Relaxed structures from a DFT study of interstitial Co in YAl3N4 (Cm)

They can include metastable forms and reference structures, such as a clean host or a free molecule. Learned potentials proposed many of the starting structures, and made any amorphous part.

A periodic cell (Al54CoN72Y18, charge +2, atomic moments summing to 1 μB), relaxed in r2SCAN:
145
Lattice="-6.4205 -3.2708 -10.0826 -5.9223 -11.4476 0.0128 -11.8446 6.5415 0.0256" pbc="T T T"
Y -12.33 -4.94 -10.059
Y -18.263 -3.258 -10.055
Y -12.349 -1.649 -10.064
Y -12.321 -14.626 -10.013
Y -12.318 -8.259 -10.012
N -18.091 -8.182 -8.723
N -12.173 -6.596 -8.724
N -18.086 -4.903 -8.725
N -12.178 -3.291 -8.721
N -18.087 -1.609 -8.724
N -12.19 -0.003 -8.733
N -18.101 1.695 -8.717
N -12.118 -12.952 -8.617
N -12.116 -9.936 -8.62
N -15.427 -9.821 -8.596
N -21.313 -8.215 -8.617
N -9.462 -8.131 -8.635
N -15.431 -6.548 -8.592
N -21.288 -4.904 -8.621
N -9.507 -4.906 -8.604
N -15.434 -3.27 -8.595
N -9.505 -1.631 -8.604
N -15.438 0.01 -8.599
Al -10.27 -9.728 -8.042
Al -16.403 -8.166 -7.97
Al -22.115 -6.62 -8.012
Al -10.468 -6.53 -7.983
Al -16.392 -4.903 -7.98
Al -10.485 -3.286 -7.975
Al -16.389 -1.63 -7.977
Al -10.502 -0.001 -7.984
Al -16.392 1.625 -7.974
Al -13.744 -9.791 -7.59
Al -19.544 -8.202 -7.596
Al -13.673 -6.546 -7.621
Al -19.53 -4.903 -7.594
Al -7.745 -4.893 -7.63
Al -13.669 -3.28 -7.618
Al -7.821 -1.653 -7.599
Al -19.534 -1.597 -7.593
Al -13.668 -0.007 -7.616
Co -11.709 -11.444 -7.461
N -13.554 -8.186 -6.636
N -19.498 -6.548 -6.624
N -7.609 -6.513 -6.641
N -13.539 -4.922 -6.639
N -19.492 -3.253 -6.629
N -7.628 -3.256 -6.643
N -13.553 -1.646 -6.635
N -13.545 1.627 -6.631
N -13.548 -11.446 -6.544
N -11.082 -9.924 -6.139
N -16.98 -8.176 -6.106
N -11.039 -6.573 -6.12
N -16.997 -4.901 -6.114
N -11.04 -3.284 -6.111
N -16.978 -1.621 -6.108
N -5.154 -1.518 -6.146
N -11.07 -0.007 -6.128
N -16.963 1.673 -6.108
Al -11.956 -8.182 -5.609
Al -17.864 -6.541 -5.586
Al -11.936 -4.92 -5.602
Al -17.859 -3.257 -5.593
Al -6.03 -3.259 -5.616
Al -11.946 -1.651 -5.607
Al -17.848 0.022 -5.585
Al -11.942 1.632 -5.601
Al -11.982 -11.445 -5.254
Y -9.127 -9.825 -5.027
Y -15.056 -8.176 -5.008
Y -9.111 -6.53 -5.03
Y -15.053 -4.913 -5.04
Y -9.123 -3.27 -5.009
Y -15.048 -1.634 -5.019
Y -3.2 -1.628 -5.023
Y -9.185 -0.001 -5
Y -15.034 1.644 -5.016
N -8.984 -11.444 -3.66
N -8.994 -8.183 -3.7
N -14.913 -6.533 -3.673
N -8.967 -4.905 -3.663
N -14.906 -3.285 -3.685
N -8.978 -1.634 -3.663
N -14.903 0.007 -3.674
N -8.984 1.637 -3.672
N -14.912 3.277 -3.661
N -12.235 -8.196 -3.574
N -18.168 -6.537 -3.557
N -6.311 -6.533 -3.576
N -12.226 -4.917 -3.572
N -18.167 -3.266 -3.558
N -6.305 -3.248 -3.576
N -12.23 -1.642 -3.566
N -12.234 1.637 -3.568
N -6.32 0.001 -3.42
Al -7.285 -8.173 -2.975
Al -13.194 -3.281 -2.954
Al -13.2 -6.54 -2.946
Al -19.108 -4.904 -2.905
Al -7.261 -4.902 -2.929
Al -7.301 -1.656 -2.883
Al -13.19 0 -2.947
Al -7.306 1.66 -2.892
Al -13.194 3.274 -2.934
Al -10.465 -8.177 -2.572
Al -16.4 -6.54 -2.565
Al -10.468 -4.906 -2.574
Al -16.391 -3.279 -2.588
Al -4.542 -3.262 -2.567
Al -10.469 -1.643 -2.558
Al -16.387 0.013 -2.579
Al -10.472 1.638 -2.564
Al -4.508 0.001 -2.515
N -10.335 -9.8 -1.566
N -10.342 -6.541 -1.594
N -16.301 -4.903 -1.562
N -4.443 -4.904 -1.578
N -10.333 -3.281 -1.58
N -16.255 -1.636 -1.603
N -4.399 -1.635 -1.57
N -10.346 -0.002 -1.584
N -10.35 3.276 -1.592
N -7.857 -8.17 -1.099
N -13.77 -6.545 -1.084
N -7.806 -4.912 -1.051
N -13.765 -3.282 -1.089
N -13.762 0.008 -1.082
N -1.891 0.012 -1.064
N -7.861 1.644 -1.052
N -13.754 3.276 -1.07
N -7.847 -1.644 -1.042
Al -8.732 -9.805 -0.559
Al -8.738 -6.534 -0.576
Al -14.648 -4.918 -0.596
Al -14.628 -1.636 -0.606
Al -2.786 -1.634 -0.556
Al -14.635 1.651 -0.586
Al -8.739 3.277 -0.557
Al -8.723 -3.281 -0.54
Al -8.737 -0.003 -0.544
Y -5.933 -8.173 -0.089
Y -11.848 -6.547 0.01
Y -11.843 -3.272 0.018
Y -11.83 3.311 0.025

A periodic cell (Al27CoN36Y9, charge +1, atomic moments summing to 2 μB), relaxed in r2SCAN:
73
Lattice="0 -9.8123 0 9.1326 0 5.0285 -8.6343 -4.9061 5.0669" pbc="T T T"
N 0.135 -8.16 1.311
N 0.16 -4.867 1.332
N 0.159 -1.642 1.332
Al 1.961 -4.979 2.019
Al 1.961 -1.53 2.018
Al 1.837 -8.164 2.057
Al -1.411 -11.395 2.425
Al -1.359 -8.162 2.418
Al -1.409 -4.929 2.424
Co 0.476 -3.254 2.454
N -1.236 -9.789 3.402
N 4.702 -8.162 3.417
N -1.234 -6.534 3.401
N 4.67 -4.899 3.388
N 4.67 -1.617 3.388
N -1.251 -3.257 3.487
N -4.651 -9.804 3.932
N 1.268 -8.161 3.923
N -4.652 -6.522 3.934
N 1.247 -4.857 3.942
N -4.68 -3.256 3.917
N 1.243 -1.653 3.939
Al -5.541 -11.432 4.431
Al 0.369 -9.795 4.436
Al -5.532 -8.164 4.43
Al 0.371 -6.529 4.437
Al -5.539 -4.893 4.433
Al 6.283 -4.896 4.425
Al 6.284 -1.62 4.425
Al 6.304 -8.163 4.453
Al 0.363 -3.258 4.705
Y -2.781 -13.07 5.039
Y -2.727 -9.807 5.019
Y 3.194 -8.165 5.018
Y -2.729 -6.524 5.021
Y 3.185 -4.893 5.012
Y 3.185 -1.626 5.01
N -2.573 -11.438 6.377
N 3.342 -9.809 6.351
N -2.585 -8.167 6.351
N 3.342 -6.523 6.353
N -2.57 -4.891 6.379
N 3.32 -3.259 6.356
N -5.8 -11.472 6.484
N 0.081 -9.802 6.485
N -5.803 -8.163 6.472
N 6.007 -8.162 6.474
N 0.082 -6.527 6.485
N -5.795 -4.855 6.486
N 6.004 -4.885 6.47
N 6.005 -1.629 6.47
N 0.089 -13.07 6.591
Al -0.889 -11.423 7.144
Al 5.039 -9.793 7.097
Al -0.89 -8.164 7.087
Al 5.04 -6.532 7.1
Al -0.886 -4.907 7.147
Al 5.026 -3.257 7.094
Al -4.037 -11.451 7.494
Al 1.859 -9.802 7.454
Al -4.041 -8.164 7.481
Al 1.86 -6.525 7.456
Al -4.034 -4.875 7.497
Al 1.878 -3.259 7.516
N 1.993 -8.165 8.427
N 1.972 -11.423 8.465
N 1.974 -4.906 8.468
N -1.455 -11.425 9
N -1.496 -8.164 8.954
N -1.456 -4.901 9.001
Y 0.443 -8.159 9.956
Y 0.473 -11.422 10.08
Y 0.478 -4.901 10.076

A periodic cell (Al27CoN36Y9, charge +1, atomic moments summing to 2 μB), relaxed in r2SCAN:
73
Lattice="0 -9.8123 0 9.1326 0 5.0285 -8.6343 -4.9061 5.0669" pbc="T T T"
Y 0 -6.508 0.002
Y 0.116 -9.815 0.094
N 0.129 -4.864 1.339
N 0.153 -8.129 1.366
N 0.216 -1.625 1.468
N -3.114 -11.404 1.997
Al 1.852 -8.132 2.108
Al 1.827 -4.908 2.087
Al 1.938 -1.652 2.16
Al -1.292 -8.157 2.503
Al -1.305 -4.876 2.492
Al -1.223 -11.418 2.637
N 4.512 -1.689 3.122
N 4.721 -8.215 3.399
N 4.701 -4.929 3.394
N -1.105 -9.757 3.545
N -1.176 -6.512 3.474
N -1.135 -3.271 3.548
N 1.346 -8.152 3.978
N -4.646 -6.53 3.993
N 1.337 -4.901 3.969
N 1.439 -1.635 4.042
N -4.591 -13.1 4.074
N -4.651 -9.754 4.09
Al 6.322 -8.163 4.444
Al 6.333 -4.882 4.384
Al 0.518 -9.816 4.51
Al -5.573 -8.16 4.531
Al 0.448 -6.527 4.472
Al -5.515 -4.895 4.485
Al 0.502 -3.253 4.508
Al -5.492 -11.444 4.555
Y -2.702 -6.573 5.03
Y -2.666 -9.824 5.071
Y 3.266 -8.159 5.068
Y 3.262 -4.87 5.068
Y -2.638 -3.385 5.135
Y 9.045 -3.189 5.064
Y 3.458 -1.591 5.071
Co 6.555 -0.919 5.411
N -2.539 -11.494 6.39
N 3.377 -9.772 6.45
N 3.394 -6.515 6.404
N 3.427 -3.228 6.426
N 0.189 -9.883 6.499
N -5.869 -8.216 6.493
N -2.511 -8.153 6.455
N 0.171 -6.563 6.513
N -5.867 -4.863 6.478
N 6.065 -4.856 6.525
N 0.175 -3.255 6.527
N -5.815 -11.439 6.553
N 6.056 -8.143 6.559
N -2.466 -5.068 6.573
Al -0.69 -8.307 7.048
Al -0.827 -11.467 7.14
Al 5.093 -6.498 7.146
Al -0.658 -4.869 7.108
Al 5.016 -9.722 7.294
Al 5.091 -3.269 7.252
Al -4.18 -8.295 7.385
Al -4.17 -4.873 7.422
Al -4.049 -11.468 7.494
Al 1.922 -6.545 7.522
Al 1.942 -3.235 7.523
Al 1.911 -9.823 7.551
Al -2.285 -6.642 8.218
N 2.045 -11.447 8.533
N 1.953 -8.162 8.527
N 2.006 -4.891 8.473
N -1.383 -8.224 8.825
N -1.429 -11.456 8.997
N -1.343 -4.947 8.975

A periodic cell (Al27CoN36Y9, charge -1), relaxed in r2SCAN:
73
Lattice="0 -9.8123 0 9.1326 0 5.0285 -8.6343 -4.9061 5.0669" pbc="T T T"
N 0.191 -4.999 1.231
N 0.222 -1.657 1.228
N 0.188 -8.156 1.279
Al 1.965 -1.645 1.933
Al 1.901 -8.167 2.022
Al 1.921 -5.004 1.957
Al -1.341 -5.002 2.31
Al -1.343 -1.647 2.261
Al -1.331 -8.166 2.36
Al 4.579 -6.514 2.523
N -1.227 -3.324 3.133
N -1.207 -9.843 3.247
N -1.207 -6.578 3.41
N 4.691 -1.593 3.42
N 4.681 -8.169 3.489
N 4.643 -4.85 3.51
N 1.388 -1.694 3.726
N 1.317 -5.041 3.765
N 1.285 -8.234 3.889
Al 0.471 -3.38 3.876
N -4.451 -9.782 4.037
N 7.18 -9.793 4.039
N -4.526 -6.52 3.986
N 7.142 -3.211 4.049
Al 0.45 -9.919 4.083
N 7.04 -6.493 4.135
N -4.396 -3.259 4.06
Al 0.416 -6.589 4.391
Al -5.394 -8.163 4.505
Al -5.373 -4.866 4.503
Al 6.28 -1.594 4.5
Al -5.314 -11.442 4.581
Al 6.269 -8.165 4.552
Al 6.237 -4.852 4.568
Y -2.38 -12.975 5.068
Y 3.211 -11.444 5.116
Y -2.497 -9.781 5.076
Y 3.169 -8.182 5.08
Y -2.626 -6.475 5.101
Y 3.097 -4.821 5.094
Co 0.606 -11.86 5.612
N 3.403 -9.785 6.448
N -2.518 -8.139 6.437
N 3.387 -6.504 6.361
N -2.492 -4.8 6.427
N -5.725 -11.483 6.54
N -2.604 -11.373 6.483
N -5.751 -8.211 6.484
N 6.02 -8.165 6.532
N -5.745 -4.889 6.487
N 6.022 -4.918 6.528
N 3.477 -3.249 6.482
N 6.018 -1.605 6.483
N 0.148 -6.487 6.57
N 0.102 -9.788 7.121
Al 5.079 -6.525 7.134
N 0.104 -12.916 7.16
Al 5.109 -9.796 7.174
Al 5.171 -3.265 7.194
Al -0.858 -8.134 7.281
Al -0.833 -4.813 7.271
Al -1.007 -11.33 7.416
Al -4.011 -14.667 7.521
Al -4.026 -8.161 7.536
Al 1.97 -6.507 7.543
Al 2.019 -12.994 7.628
Al 1.963 -9.81 7.624
N 2.147 -8.117 8.53
N 2.157 -4.878 8.52
N 2.257 -11.405 8.625
Y 0.51 -11.497 9.921
Y 0.534 -8.232 10.011
Y 0.565 -4.895 10.024

A periodic cell (Al54CoN72Y18, charge -1), relaxed in r2SCAN:
145
Lattice="-6.4205 -3.2708 -10.0826 -5.9223 -11.4476 0.0128 -11.8446 6.5415 0.0256" pbc="T T T"
Y -12.275 -4.956 -10.069
Y -18.302 -9.856 -10.029
Y -18.293 -6.6 -10.028
N -12.18 -13.068 -8.789
N -18.083 -1.731 -8.803
N -18.076 1.626 -8.847
N -12.195 -9.823 -8.742
N -21.329 -8.183 -8.671
N -18.111 -8.231 -8.679
N -12.152 -6.601 -8.717
N -18.105 -4.969 -8.685
N -9.547 -4.921 -8.695
N -12.169 -3.308 -8.717
N -15.416 -0.053 -8.688
N -12.198 -0.054 -8.707
N -9.517 -8.249 -8.643
N -21.342 -4.933 -8.607
N -15.403 -3.335 -8.632
N -9.55 -1.642 -8.645
N -15.462 -9.846 -8.528
N -15.445 -6.556 -8.515
Al -16.353 -1.746 -8.093
Al -16.335 1.617 -8.14
Al -10.49 -9.85 -8.008
Al -10.435 -6.592 -7.987
Al -22.312 -6.544 -8.034
Al -10.462 -3.291 -7.981
Al -10.501 -0.024 -7.959
Al -16.416 -8.208 -7.937
Al -16.407 -4.951 -7.948
Al -7.793 -4.937 -7.836
Al -19.624 -1.747 -7.744
Al -7.778 -1.622 -7.73
Al -13.659 -9.83 -7.612
Al -19.597 -8.218 -7.577
Al -13.634 -6.575 -7.609
Al -19.601 -4.947 -7.6
Al -13.64 -3.315 -7.606
Al -13.672 -0.047 -7.597
N -7.679 -6.607 -6.958
N -7.683 -3.304 -6.853
N -13.552 -11.488 -6.647
N -13.497 -8.199 -6.619
N -19.491 -6.579 -6.598
N -13.473 -4.947 -6.622
N -19.481 -3.305 -6.641
N -13.56 -1.685 -6.597
N -13.589 1.59 -6.608
N -16.931 1.592 -6.368
N -16.943 -1.762 -6.292
N -5.137 -1.685 -6.212
Al -17.82 -0.113 -6.176
N -11.034 -9.857 -6.131
N -16.987 -8.206 -6.079
N -10.908 -6.566 -6.086
N -16.964 -4.938 -6.086
N -10.967 -3.285 -6.091
N -11.058 -0.027 -6.096
Al -6.012 -3.354 -6.022
Al -11.936 -11.488 -5.627
Al -11.877 -8.18 -5.599
Al -17.864 -6.565 -5.573
Al -11.852 -4.936 -5.585
Al -17.857 -3.301 -5.637
Al -11.924 -1.672 -5.576
Al -11.96 1.607 -5.583
Y -8.874 -6.464 -5.051
Y -9.112 -9.758 -5.034
Y -15.025 -8.183 -5.043
Y -15.003 -4.878 -5.043
Y -8.989 -3.304 -5.033
Y -15.124 -1.562 -5.025
Y -3.246 -1.642 -5.039
Y -9.112 -0.036 -5.028
Y -15.134 1.629 -4.966
Co -5.854 -5.262 -4.505
N -8.96 -11.416 -3.724
N -8.949 -8.094 -3.693
N -14.875 -6.532 -3.718
N -14.883 -3.219 -3.721
N -8.934 -1.674 -3.674
N -8.929 1.624 -3.719
N -12.2 -8.18 -3.58
N -18.141 -6.53 -3.556
N -12.236 -4.902 -3.56
N -9.048 -4.884 -3.609
N -18.142 -3.211 -3.563
N -12.181 -1.644 -3.556
N -14.834 0.005 -3.612
N -6.284 -0.039 -3.587
N -12.195 1.635 -3.557
N -14.887 3.292 -3.644
N -6.347 -3.323 -3.078
Al -13.176 -6.544 -2.962
N -6.365 -6.409 -3
Al -19.104 -4.875 -2.952
Al -13.183 -3.248 -2.959
Al -7.224 1.615 -2.974
Al -7.282 -8.097 -2.862
Al -7.259 -1.673 -2.851
Al -13.141 -0.003 -2.924
Al -13.179 3.274 -2.936
Al -7.445 -4.843 -2.667
Al -10.443 -8.139 -2.584
Al -16.362 -6.535 -2.612
Al -16.356 -3.235 -2.596
Al -10.428 -1.656 -2.577
Al -4.514 0.002 -2.605
Al -10.422 1.631 -2.616
Al -10.511 -4.897 -2.529
Al -4.516 -3.297 -2.509
Al -16.321 0.065 -2.471
N -10.288 3.272 -1.659
N -10.333 -9.8 -1.628
N -16.23 -4.893 -1.649
N -16.2 -1.644 -1.568
N -4.36 -1.595 -1.601
N -10.277 0.01 -1.634
N -10.382 -6.544 -1.537
N -4.278 -4.884 -1.494
N -10.362 -3.238 -1.525
N -13.755 -6.547 -1.109
N -13.745 -3.281 -1.104
N -1.9 0.028 -1.122
N -7.788 1.624 -1.105
N -13.7 3.284 -1.059
N -7.894 -8.179 -1.017
N -7.839 -1.629 -0.997
N -13.691 -0.025 -1.044
N -7.986 -4.89 -0.859
Al -8.738 -9.813 -0.571
Al -14.632 -4.908 -0.618
Al -14.613 -1.647 -0.558
Al -2.766 -1.625 -0.607
Al -8.684 -0.005 -0.572
Al -8.688 3.248 -0.631
Al -8.786 -6.551 -0.461
Al -14.565 1.621 -0.506
Al -8.768 -3.239 -0.443
Y -5.91 -8.152 -0.048
Y -17.728 -4.889 -0.047
Y -5.913 -4.926 -0.044
Y -11.759 -0.112 -0.026
Y -5.872 1.594 0.007
Y -11.765 3.211 -0.039

A periodic cell (Al54CoN72Y18, charge -1), relaxed in r2SCAN:
145
Lattice="-6.4205 -3.2708 -10.0826 -5.9223 -11.4476 0.0128 -11.8446 6.5415 0.0256" pbc="T T T"
Y -18.188 -9.788 -10.044
Y -12.355 -8.187 -10.049
Y -12.245 -4.94 -9.985
N -18.128 -8.108 -8.761
N -18.146 -4.817 -8.789
N -18.136 -1.627 -8.822
N -12.209 -0.026 -8.76
N -18.132 1.565 -8.793
N -12.229 -13.095 -8.749
N -12.254 -9.82 -8.699
N -21.425 -8.171 -8.663
N -12.218 -6.591 -8.654
N -12.214 -3.255 -8.69
N -15.483 -9.81 -8.616
N -9.565 -8.191 -8.623
N -15.457 -6.528 -8.603
N -21.421 -4.897 -8.63
N -9.579 -4.899 -8.605
N -9.543 -1.642 -8.623
N -15.437 -0.017 -8.6
N -15.41 -3.295 -8.523
Al -10.533 -9.816 -7.991
Al -16.433 -8.14 -7.987
Al -10.501 -6.569 -7.955
Al -22.361 -6.544 -7.997
Al -16.462 -4.891 -7.991
Al -10.501 -3.257 -7.957
Al -16.452 -1.636 -8.028
Al -10.506 -0.009 -7.999
Al -16.433 1.614 -7.999
Al -19.653 -8.146 -7.695
Al -19.631 -4.871 -7.677
Al -7.755 -4.935 -7.683
Al -19.596 -1.637 -7.669
Al -13.728 -9.813 -7.577
Al -13.712 -6.557 -7.565
Al -13.667 -3.269 -7.554
Al -7.769 -1.654 -7.634
Al -13.691 -0.003 -7.643
N -13.619 1.666 -6.79
N -7.641 -6.552 -6.685
N -19.53 -6.517 -6.705
N -19.516 -3.26 -6.655
N -7.622 -3.307 -6.68
N -13.611 -11.479 -6.607
N -13.647 -8.184 -6.554
N -13.543 -4.907 -6.592
N -13.556 -1.612 -6.608
N -17.033 -8.143 -6.174
N -17.031 -1.643 -6.174
N -5.157 -1.643 -6.172
N -11.093 0.025 -6.162
N -11.109 -9.821 -6.123
N -11.061 -6.555 -6.09
N -17.014 -4.9 -6.144
N -11.051 -3.253 -6.089
N -16.947 1.621 -6.129
Al -12.031 1.668 -5.73
Al -11.972 -11.475 -5.613
Al -11.989 -8.176 -5.586
Al -17.928 -6.527 -5.648
Al -11.936 -4.907 -5.568
Al -17.904 -3.273 -5.634
Al -6 -3.3 -5.641
Al -11.955 -1.607 -5.586
Al -17.865 0.007 -5.631
Y -9.149 -13.031 -5.078
Y -9.165 -9.791 -5.063
Y -15.121 -1.675 -5.07
Y -9.108 -6.551 -5.045
Y -15.087 -4.956 -5.033
Y -9.089 -3.276 -5.039
Y -9.197 -0.013 -5.005
Y -14.948 1.643 -4.999
Y -15.2 -8.271 -4.901
N -12.703 1.621 -3.927
N -8.981 -11.407 -3.706
N -8.958 -8.185 -3.699
N -14.854 -6.571 -3.682
N -8.985 -4.918 -3.701
N -14.904 -3.299 -3.707
N -8.934 -1.653 -3.675
N -15.018 -0.07 -3.715
N -8.67 1.538 -3.692
N -15.06 3.349 -3.706
N -18.248 -6.458 -3.641
N -6.349 -6.549 -3.605
N -18.15 -3.252 -3.582
N -6.347 -3.294 -3.593
N -6.197 -0.067 -3.581
N -12.133 -8.166 -3.543
N -12.218 -4.907 -3.547
N -12.212 -1.62 -3.53
Al -7.265 -8.185 -2.965
Al -19.126 -4.865 -2.956
Al -7.284 -4.924 -2.952
Al -13.207 -3.269 -2.955
Al -13.289 0.017 -3.009
Al -7.008 1.597 -3.009
Al -13.164 -6.555 -2.928
Al -7.23 -1.661 -2.925
Co -11.391 2.394 -2.906
Al -13.396 3.38 -2.912
Al -10.411 -8.166 -2.571
Al -16.398 -6.624 -2.628
Al -10.454 -4.924 -2.583
Al -16.392 -3.295 -2.594
Al -4.622 -3.263 -2.589
Al -10.402 -1.688 -2.553
Al -16.453 -0.02 -2.591
Al -4.501 -0.027 -2.587
Al -9.567 1.464 -2.107
N -10.361 -9.817 -1.599
N -10.312 -6.548 -1.598
N -16.268 -4.956 -1.64
N -4.488 -4.922 -1.623
N -10.303 -3.318 -1.587
N -16.313 -1.665 -1.597
N -4.444 -1.622 -1.587
N -10.12 3.265 -1.564
N -10.09 -0.215 -1.435
N -7.854 -8.198 -1.089
N -7.835 -4.947 -1.08
N -13.792 -3.259 -1.094
N -13.838 0.007 -1.119
N -1.926 0.004 -1.099
N -7.897 1.562 -1.063
N -13.686 -6.514 -1.044
N -7.708 -1.752 -1.026
N -13.926 3.303 -1.033
Al -8.736 -9.823 -0.561
Al -8.719 -6.559 -0.565
Al -14.655 -4.908 -0.593
Al -2.872 -4.904 -0.592
Al -14.692 -1.628 -0.586
Al -8.704 -3.321 -0.545
Al -2.843 -1.611 -0.549
Al -8.654 3.355 -0.45
Al -8.605 -0.208 -0.352
Y -11.839 0.049 -0.16
Y -11.861 3.237 -0.187
Y -5.936 -8.176 0.012
Y -17.738 -4.928 0.008
Y -11.849 -3.22 -0.027
Y -5.939 1.609 0

A periodic cell (Al27CoN36Y9, charge -1), relaxed in r2SCAN:
73
Lattice="0 -9.8123 0 9.1326 0 5.0285 -8.6343 -4.9061 5.0669" pbc="T T T"
Y -0.138 -6.429 0.092
N 0.15 -8.134 1.319
N 0.567 -4.841 1.328
N 0.184 -1.602 1.315
Al 1.859 -8.172 2.063
Al 2.227 -4.909 2.073
Al 1.892 -1.619 2.069
Co -2.398 -5.398 2.324
Al -1.335 -8.134 2.429
Al -1.274 -1.594 2.455
Al -0.344 -4.771 2.883
N 4.584 -4.946 3.207
N -1.204 -9.767 3.421
N 4.72 -8.235 3.389
N -1.037 -6.502 3.438
N 4.749 -1.642 3.369
N -0.904 -3.089 3.528
N -4.739 -3.298 3.938
N 1.417 -11.35 3.975
N -4.682 -9.855 3.99
N 1.312 -8.184 3.953
N -4.819 -6.627 3.963
N 1.276 -4.88 3.992
Al 6.2 -4.948 4.29
Al 6.304 -8.229 4.417
Al 6.326 -1.673 4.406
Al -5.585 -11.496 4.499
Al 0.415 -9.796 4.465
Al -5.615 -8.234 4.513
Al -5.579 -4.947 4.466
Al 0.47 -6.613 4.602
Al 0.563 -3.117 4.666
Y -2.77 -6.54 4.839
Y -2.677 -3.395 4.79
Y -2.722 -9.869 5.039
Y 3.229 -8.299 5.011
Y 3.32 -1.653 5.039
Y 3.319 -4.968 5.088
Y 9.017 -3.297 5.091
N 5.516 -4.928 6.08
N -2.555 -11.591 6.267
N -2.54 -8.162 6.282
N -2.574 -4.947 6.281
N 3.31 -9.875 6.448
N 5.975 -8.295 6.448
N 3.207 -6.687 6.356
N 3.216 -3.268 6.375
N -5.738 -11.532 6.504
N 0.068 -9.852 6.482
N -5.719 -8.112 6.512
N 0.093 -6.576 6.544
N -5.822 -4.902 6.505
N 6.017 -1.698 6.504
N 0.111 -3.288 6.562
Al -0.902 -11.513 7.106
Al -0.883 -8.201 7.091
Al 4.902 -6.706 7.13
Al -0.897 -4.941 7.092
Al 4.973 -3.357 7.093
Al 5.03 -9.883 7.15
Al -4.006 -11.563 7.405
Al -3.994 -8.143 7.415
Al -4.027 -4.927 7.424
Al 1.805 -9.869 7.529
Al 1.815 -6.609 7.535
Al 1.819 -3.284 7.55
N 1.877 -8.245 8.54
N 1.952 -4.951 8.473
N 1.887 -11.481 8.568
N -1.501 -11.477 8.932
N -1.49 -8.236 8.932
N -1.429 -4.949 8.966
Y 0.486 -14.681 10.075

A periodic cell (Al27CoN36Y9, atomic moments summing to 1 μB), relaxed in r2SCAN:
73
Lattice="0 -9.8123 0 9.1326 0 5.0285 -8.6343 -4.9061 5.0669" pbc="T T T"
Y 0.02 -3.311 0.014
N 0.165 -4.971 1.35
N 0.057 -8.218 1.381
N 0.144 -1.659 1.357
N 2.778 -6.578 2.098
Al 1.845 -1.662 2.101
Al 1.815 -4.919 2.195
Al 1.657 -8.245 2.264
Al -1.393 -8.189 2.495
Al -1.329 -4.943 2.458
Al -1.359 -1.644 2.456
N -1.246 -3.286 3.416
N 4.721 -1.646 3.425
N -1.3 -9.848 3.485
N 4.85 -8.223 3.504
N -1.243 -6.551 3.471
N 4.817 -4.893 3.481
Al -5.519 -11.395 3.845
N -4.649 -9.75 3.799
N -4.672 -6.546 3.926
N -4.617 -3.303 3.872
N 1.224 -4.891 4.027
N 1.259 -1.641 3.968
N 1.157 -8.233 4.068
Al -5.552 -8.181 4.417
Al -5.552 -4.926 4.355
Al 6.344 -1.642 4.443
Al 0.309 -9.854 4.525
Al 6.426 -8.183 4.509
Al 0.343 -6.545 4.526
Al 6.409 -4.922 4.488
Al 0.356 -3.271 4.473
Y 3.198 -8.135 4.926
Y -2.761 -6.554 5.049
Y 3.224 -4.919 4.978
Y 3.21 -1.632 5.022
Y -2.686 -13.059 5.108
Y -8.412 -11.506 5.053
Y -2.828 -9.873 5.089
Y -8.585 -4.936 5.071
Co -5.336 -12.508 5.751
N 3.357 -9.75 6.297
N 3.346 -6.549 6.342
N 3.39 -3.298 6.343
N -2.582 -8.199 6.374
N -2.558 -4.928 6.395
N -2.485 -11.444 6.483
N 0.065 -9.793 6.499
N -5.819 -8.217 6.541
N 6.048 -8.154 6.492
N 0.077 -6.551 6.521
N 6.058 -4.932 6.489
N 0.07 -3.298 6.474
N 6.017 -1.629 6.463
N -5.826 -4.882 6.552
Al 5.087 -9.74 7.013
Al 5.12 -3.317 7.047
Al -0.885 -8.182 7.131
Al 5.053 -6.549 7.086
Al -0.864 -4.924 7.144
Al -0.788 -11.444 7.184
Al 1.812 -9.731 7.351
Al 1.848 -6.549 7.443
Al 1.821 -3.317 7.355
Al -4.019 -8.195 7.529
Al -4.008 -4.897 7.531
Al -3.922 -11.475 7.653
N 1.911 -11.422 8.177
N 1.964 -8.172 8.446
N 1.968 -4.9 8.407
N -1.394 -8.171 9.009
N -1.369 -4.932 9.023
N -1.285 -11.454 9.075

A periodic cell (Al27CoN36Y9, atomic moments summing to 1 μB), relaxed in r2SCAN:
73
Lattice="0 -9.8123 0 9.1326 0 5.0285 -8.6343 -4.9061 5.0669" pbc="T T T"
Y -0.001 -6.601 0.016
Y 0.012 -3.321 0.016
N 0.161 -8.26 1.351
N 0.123 -4.958 1.365
N 0.081 -1.694 1.38
N 2.778 -3.312 1.547
N 2.76 -9.897 2.08
Al 1.82 -4.96 2.123
Al 1.818 -8.21 2.19
Al 1.701 -1.741 2.254
Al -1.334 -8.213 2.456
Al -1.373 -4.916 2.464
Al -1.379 -1.642 2.489
Al 4.695 -0.052 2.586
N -1.258 -6.564 3.424
N 4.705 -4.942 3.442
N -1.247 -9.82 3.466
N 4.795 -8.187 3.479
N -1.319 -3.303 3.484
N 4.83 -1.699 3.507
Al -5.523 -4.705 3.744
N -4.624 -12.901 3.752
N -4.679 -9.756 3.946
N -4.64 -6.466 3.899
N 1.225 -8.171 4.03
N 1.23 -4.924 3.988
N 1.153 -11.511 4.065
Al -5.561 -11.399 4.414
Al -5.559 -8.153 4.448
Al 6.325 -4.918 4.449
Al 0.337 -9.822 4.522
Al 6.394 -8.194 4.487
Al 0.347 -6.553 4.481
Al 0.289 -3.307 4.524
Al 6.416 -1.632 4.5
Y 3.186 -11.371 4.934
Y -2.761 -9.837 5.047
Y 3.22 -8.151 4.997
Y 3.185 -4.878 5.033
Y -2.678 -6.545 5.112
Y -8.404 -4.98 5.051
Y -2.861 -3.353 5.087
Co -5.339 -5.793 5.594
N 3.347 -3.178 6.303
N -2.604 -11.489 6.374
N 3.332 -9.784 6.357
N -2.589 -8.219 6.406
N 3.379 -6.535 6.368
N -5.834 -11.5 6.542
N 6.059 -11.379 6.474
N 0.064 -9.812 6.527
N 6.045 -8.171 6.496
N 0.055 -6.575 6.484
N -2.499 -4.931 6.486
N 6.006 -4.875 6.469
N 0.039 -3.237 6.494
Al 5.101 -3.137 6.985
Al -0.908 -11.448 7.131
Al 5.042 -9.779 7.097
Al 5.108 -6.551 7.062
Al -0.888 -8.198 7.151
Al -0.796 -4.897 7.187
Al 1.777 -12.954 7.336
Al 1.808 -6.562 7.374
Al -4.04 -11.479 7.529
Al 1.84 -9.78 7.464
Al -4.043 -8.196 7.544
N 1.881 -4.83 8.153
N 1.946 -11.404 8.452
N 1.97 -8.129 8.45
N -1.413 -11.444 9.009
N -1.394 -8.204 9.023
N -1.289 -4.906 9.075
